Relaxed crystal structures

VO2 (P-1), relaxed in r2SCAN+U:
{"group": "P-1", "cell": {"a": 7.625, "b": 3.698, "c": 6.342, "alpha": 106.56, "beta": 126.57, "gamma": 76}, "sites": [["V", "2i", 0.2747, 0.3074, 0.8876], ["V", "2i", 0.312, 0.6425, 0.5151], ["O", "2i", 0.0051, 0.3665, 0.733], ["O", "2i", 0.2972, 0.1409, 0.5691], ["O", "2i", 0.3476, 0.7657, 0.8753], ["O", "2i", 0.3696, 0.4486, 0.2557]]}

V3O7 (I212121), relaxed in r2SCAN+U:
{"group": "I2_12_12_1", "cell": {"a": 11.572, "b": 11.513, "c": 5.049}, "sites": [["V", "4c", 0, 0.25, 0.4772], ["V", "4a", 0.1593, 0, 0.25], ["V", "4b", 0.25, 0.5899, 0], ["O", "4c", 0, 0.25, 0.7893], ["O", "4b", 0.25, 0.0574, 0], ["O", "4a", 0.6919, 0, 0.25], ["O", "8d", 0.0795, 0.1064, 0.374], ["O", "8d", 0.1439, 0.3296, 0.377]]}

VO2 (C2/m), relaxed in r2SCAN+U:
{"group": "C2/m", "cell": {"a": 9.834, "b": 8.906, "c": 6.917, "beta": 107.42}, "sites": [["V", "4h", 0, 0.1826, 0.5], ["V", "4i", 0.799, 0, 0.1409], ["V", "4g", 0, 0.2502, 0], ["V", "4i", 0.2721, 0, 0.3992], ["O", "4i", 0.1388, 0, 0.5373], ["O", "4i", 0.2019, 0, 0.1447], ["O", "8j", 0.364, 0.1595, 0.4728], ["O", "8j", 0.9519, 0.1545, 0.1994], ["O", "8j", 0.1438, 0.354, 0.1064]]}
